Relaxed point defects in K3Sc3Po2Se4 (C2/m)

Each is one defect in a periodic cell, named by the atoms that it adds and removes. Nearby atoms may have rearranged, and its site needn't be the most stable one. Unless it was free, the lattice is the bulk crystal's, which may come from another functional.

One Se vacancy (K15Po10Sc15Se19, net moment 1.1 μB), relaxed in r2SCAN:
59
Lattice="0 -12.4325 0 -9.6356 0 7.9256 -8.296 18.6488 -7.7605" pbc="T T T"
Sc -8.3 10.177 -7.751
Se -7.084 4.195 -6.298
Se -7.062 8.251 -6.307
Po -7.078 12.414 -6.051
K -5.934 6.201 -3.854
K -9.521 8.511 -3.856
K -5.967 2.326 -3.841
K -9.526 3.897 -3.823
K -13.097 6.21 -3.786
K -13.106 10.092 -3.791
K -6.006 10.076 -3.799
K -9.562 12.441 -3.828
K -13.085 14.729 -3.784
Po -4.777 -0.01 -1.649
Po -15.57 6.181 -1.602
Po -8.346 6.208 -1.617
Po -11.966 12.365 -1.498
Se -4.775 -4.195 -1.427
Se -8.406 2.015 -1.374
Se -4.804 4.176 -1.412
Se -8.301 10.377 -1.448
Se -15.6 14.553 -1.377
Se -11.987 4.188 -1.349
Se -11.989 8.273 -1.306
Se -15.525 10.417 -1.271
Sc -3.574 -6.231 0.038
Sc -0.037 -3.935 0.025
Sc -3.586 -2.264 0.042
Sc -0.02 -0.002 0.016
Sc -3.585 2.264 0.036
Sc -14.441 8.352 0.03
Sc -10.514 10.122 -0.043
Sc -14.483 12.64 -0.001
Sc -7.1 -3.998 0.075
Sc -7.158 0.012 0.094
Sc -10.773 2.27 0.101
Sc -7.18 3.94 0.068
Sc -10.749 6.203 0.095
Sc -14.346 4.004 0.157
Se -2.364 -8.254 1.498
Se -9.524 -4.194 1.542
Se -2.364 -4.187 1.502
Se -5.946 -2.045 1.53
Se -5.968 2.021 1.536
Se -13.167 2.029 1.582
Se -9.558 4.173 1.563
Po -2.413 -0.001 1.72
Po -5.978 -6.237 1.765
Po -9.642 -0.054 1.769
Po -13.155 6.28 1.829
K -8.388 -2.333 3.924
K -8.418 -6.231 3.978
K -11.968 -3.848 4.035
K -8.407 2.326 3.974
K -12.021 3.923 4.035
K -11.951 0.099 4.117
Po -10.808 -6.203 6.244
Se -10.851 -2.023 6.47
Se -10.847 2.051 6.475
